Relaxed point defects in NaNdTiO4 (P-421m)

Each is one defect in a periodic cell, named by the atoms that it adds and removes. Nearby atoms may have rearranged, and its site needn't be the most stable one. Unless it was free, the lattice is the bulk crystal's, which may come from another functional.

One O vacancy (Na16Nd16O63Ti16), relaxed in r2SCAN:
111
Lattice="10.5523 0 0 0 10.5523 0 10.5523 10.5523 12.9821" pbc="T T T"
Na 9.241 1.312 1.048
Na 1.311 9.241 1.048
Na 3.958 1.306 1.075
Na 1.306 3.96 1.075
Na 6.586 3.966 1.075
Na 3.966 6.586 1.075
Na 9.247 6.592 1.075
Na 6.594 9.247 1.075
O 1.27 1.269 1.206
O 6.643 1.396 1.198
O 3.866 3.866 1.202
O 9.156 3.91 1.198
O 1.396 6.642 1.198
O 6.687 6.686 1.202
O 3.909 9.157 1.198
O 9.282 9.283 1.206
Ti 3.933 3.933 2.946
Ti 9.21 3.945 2.94
Ti 6.619 6.619 2.946
Ti 11.895 6.607 2.94
Ti 3.945 9.21 2.94
Ti 6.607 11.895 2.94
Ti 9.25 9.25 2.95
Ti 11.855 11.854 2.95
O 5.276 5.276 3.287
O 10.552 5.276 3.314
O 5.276 10.552 3.314
O 7.923 5.293 3.44
O 13.182 5.259 3.44
O 5.293 7.923 3.439
O 10.606 7.977 3.405
O 13.128 10.499 3.406
O 7.977 10.606 3.406
O 10.499 13.128 3.405
O 5.259 13.182 3.439
O 7.933 7.933 3.519
O 13.224 7.881 3.518
O 7.881 13.224 3.518
O 13.172 13.172 3.519
Nd 9.281 6.58 5.064
Nd 14.551 6.553 5.069
Nd 6.58 9.281 5.064
Nd 11.852 9.252 5.088
Nd 14.525 11.824 5.064
Nd 9.253 11.852 5.088
Nd 11.824 14.524 5.064
Nd 6.553 14.551 5.069
O 6.489 6.49 5.568
O 11.756 6.51 5.568
O 9.332 9.332 5.557
O 14.595 9.348 5.569
O 6.51 11.756 5.569
O 11.772 11.772 5.557
O 9.349 14.594 5.568
O 14.615 14.615 5.568
O 9.133 6.686 7.386
O 14.41 6.695 7.393
O 6.686 9.133 7.386
O 11.953 9.152 7.422
O 9.152 11.953 7.422
O 14.418 11.972 7.386
O 6.695 14.41 7.393
O 11.971 14.419 7.386
Nd 6.629 6.629 7.893
Nd 11.903 6.619 7.897
Nd 9.207 9.208 7.896
Nd 14.485 9.201 7.897
Nd 6.619 11.904 7.897
Nd 11.897 11.897 7.896
Nd 9.201 14.485 7.897
Nd 14.475 14.475 7.893
O 15.828 15.828 9.443
O 10.553 7.91 9.531
O 15.834 7.913 9.545
O 7.91 10.554 9.531
O 10.552 10.552 9.471
O 13.195 10.551 9.531
O 15.828 10.552 9.458
O 10.551 13.195 9.531
O 15.823 13.191 9.545
O 7.913 15.834 9.545
O 10.552 15.828 9.459
O 13.191 15.823 9.545
O 7.92 7.92 9.636
O 13.197 7.908 9.633
O 7.908 13.197 9.633
O 13.185 13.185 9.636
Ti 11.865 9.239 10.011
Ti 17.14 9.246 10.031
Ti 9.239 11.866 10.011
Ti 14.517 11.859 10.031
Ti 11.859 14.517 10.031
Ti 17.132 14.525 10.026
Ti 9.246 17.14 10.031
Ti 14.525 17.132 10.026
O 14.559 11.807 11.774
O 19.829 11.828 11.754
O 11.807 14.558 11.774
O 17.081 14.576 11.769
O 14.576 17.081 11.769
O 19.85 17.099 11.774
O 11.827 19.829 11.754
O 17.098 19.85 11.774
Na 11.847 11.848 11.905
Na 17.156 11.881 11.897
Na 14.499 14.499 11.904
Na 19.775 14.499 11.897
Na 11.881 17.158 11.897
Na 17.158 17.158 11.904
Na 14.501 19.776 11.897
Na 19.81 19.809 11.905
